Relaxed surfaces of Sc3Cu3Sb4 (I-43d)

Miller indices refer to the conventional cell with roughly a = 9.1 Å. A slab's termination, or an adsorbate's site, needn't be the most stable one. Unless it was free, the lattice is the bulk crystal's, which may come from another functional.

A (310) slab (48 Cu, 64 Sb and 48 Sc atoms), relaxed in r2SCAN:
160
Lattice="9.282 0 0 0 29.3524 0 0 0 26.641" pbc="T T F"
Cu 5.433 5.195 7.072
Sb 2.945 2.374 7.673
Sb 6.86 16.039 7.808
Sb 4.417 9.042 7.87
Cu 3.772 6.556 7.979
Sb 6.96 1.58 8.116
Cu 9.273 15.182 8.129
Sb 2.331 16.16 8.069
Cu 4.679 0.561 8.197
Sb 0.483 22.935 8.316
Sb 8.742 8.901 8.522
Sb 6.499 20.038 8.511
Sb 4.237 23.448 8.542
Sb 4.036 27.469 8.536
Sc 0.193 2.79 8.703
Sb 1.585 5.495 8.716
Sc 6.412 7.153 8.699
Sb 8.749 12.715 8.654
Sc 4.652 17.802 8.796
Sc 2.103 25.268 8.842
Sc 6.529 10.795 8.903
Sb 5.34 13.801 9.043
Sc 5.103 3.625 9.113
Sc 2.251 13.435 9.124
Sc 6.927 28.139 9.052
Sb 0.544 28.679 9.051
Cu 1.016 10.777 9.193
Cu 5.543 25.491 9.184
Sc 9.222 20.35 9.333
Cu 0.476 17.289 9.435
Sc 6.961 22.935 9.618
Sc 2.226 8.245 9.69
Cu 7.287 17.879 9.71
Sb 2.72 19.66 9.773
Cu 4.732 21.282 9.911
Cu 2.411 3.438 10.002
Sb 7.628 4.914 10.088
Cu 9.138 6.951 10.159
Sc 2.917 0.715 10.251
Cu 3.646 15.439 10.258
Cu 8.136 0.844 10.392
Cu 4.884 9.072 10.526
Sc 8.035 15.316 10.532
Cu 2.306 27.489 10.525
Sb 3.129 11.046 10.627
Sb 7.656 25.748 10.592
Cu 7.077 12.817 10.705
Cu 0.08 23.86 10.688
Sc 2.467 22.445 10.915
Sb 5.479 16.759 11.461
Sc 4.667 26.359 11.522
Sb 0.676 2.163 11.568
Sc 0.089 11.515 11.633
Sb 4.063 6.938 11.723
Sc 6.241 19.72 11.723
Sc 1.298 5.207 11.807
Sb 1.825 14.392 11.801
Sb 8.842 18.017 11.818
Sb 1.77 25.336 11.816
Sb 6.363 28.958 11.767
Cu 5.822 5.093 11.908
Sb 6.365 10.67 11.923
Sc 2.529 17.412 11.947
Cu 1.319 19.936 11.901
Sb 8.757 21.672 11.861
Sb 4.016 3.309 11.953
Sc 7.062 7.633 11.993
Sc 4.838 13.594 12.118
Sb 5.416 22.68 12.072
Sc 0.042 28.152 12.085
Sb 0.713 8.272 12.26
Sc 7.011 2.563 12.436
Cu 4.652 1.026 12.911
Cu 2.44 12.159 12.875
Cu 7.059 26.749 12.906
Sb 2.985 28.473 12.881
Cu 0.115 15.815 13.04
Sb 7.828 13.751 13.055
Cu 3.572 24.075 13.162
Sc 3.478 9.531 13.309
Sc 8.119 24.224 13.332
Cu 8.213 9.68 13.479
Cu 4.756 17.94 13.601
Sb 3.187 20.004 13.586
Cu 0.011 3.377 13.73
Cu 2.418 7.007 13.734
Sb 7.626 5.282 13.76
Cu 7.081 21.596 13.766
Sc 2.37 1.84 14.205
Sb 5.354 25.483 14.381
Sc 0.197 20.161 14.523
Sc 4.683 5.603 14.556
Sb 0.774 11.075 14.569
Sc 2.421 26.122 14.648
Sb 8.657 1.094 14.688
Cu 5.96 13.819 14.74
Sc 7.17 16.343 14.694
Sb 1.724 23.085 14.718
Cu 1.181 28.662 14.733
Sb 6.411 8.419 14.825
Sb 4.116 12.083 14.78
Sb 4.201 15.738 14.823
Sb 6.466 19.363 14.84
Sc 5.939 28.548 14.834
Sb 1.722 4.797 14.874
Sc 1.6 14.036 14.918
Sb 8.704 26.818 14.918
Sc 4.73 22.24 15.008
Sb 5.317 2.24 15.073
Sc 0.026 7.396 15.119
Sb 0.838 16.996 15.18
Sc 7.108 11.31 15.726
Cu 2.436 20.938 15.936
Sb 3.015 8.007 16.049
Cu 4.721 9.895 15.953
Sb 7.77 22.709 16.013
Cu 6.947 6.266 16.116
Sc 3.394 18.439 16.109
Cu 0.243 24.683 16.115
Cu 3.495 3.559 16.249
Sc 7.558 3.688 16.39
Cu 8.287 18.316 16.383
Cu 4.497 26.804 16.481
Cu 7.052 0.965 16.639
Sb 2.987 28.841 16.553
Cu 0.091 12.473 16.73
Sb 7.361 14.095 16.868
Cu 2.646 15.877 16.931
Sc 2.32 10.82 17.023
Sc 6.867 25.51 16.951
Cu 5.117 16.466 17.206
Sc 4.581 13.405 17.308
Cu 5.657 22.979 17.448
Sc 0.462 0.778 17.528
Cu 0.902 8.264 17.456
Sc 6.892 20.321 17.517
Sb 5.185 5.076 17.59
Sc 2.286 5.616 17.589
Sb 0.699 19.955 17.598
Sc 1.888 22.96 17.738
Sc 6.744 8.487 17.799
Sc 0.011 15.953 17.845
Sc 4.834 1.613 17.938
Sc 1.771 26.603 17.942
Sb 6.226 28.26 17.925
Sb 4.108 21.041 17.987
Sb 8.677 6.286 18.105
Sb 8.878 10.307 18.099
Sb 1.858 13.717 18.13
Sb 4.101 24.854 18.119
Sb 5.124 10.82 18.325
Cu 0.037 3.842 18.444
Sb 2.319 2.822 18.525
Cu 4.632 18.573 18.512
Sb 6.972 17.595 18.572
Cu 8.413 27.2 18.662
Sb 2.219 17.716 18.833
Sb 9.058 24.713 18.771
Sb 7.586 2.029 18.968
Cu 0.792 28.56 19.569
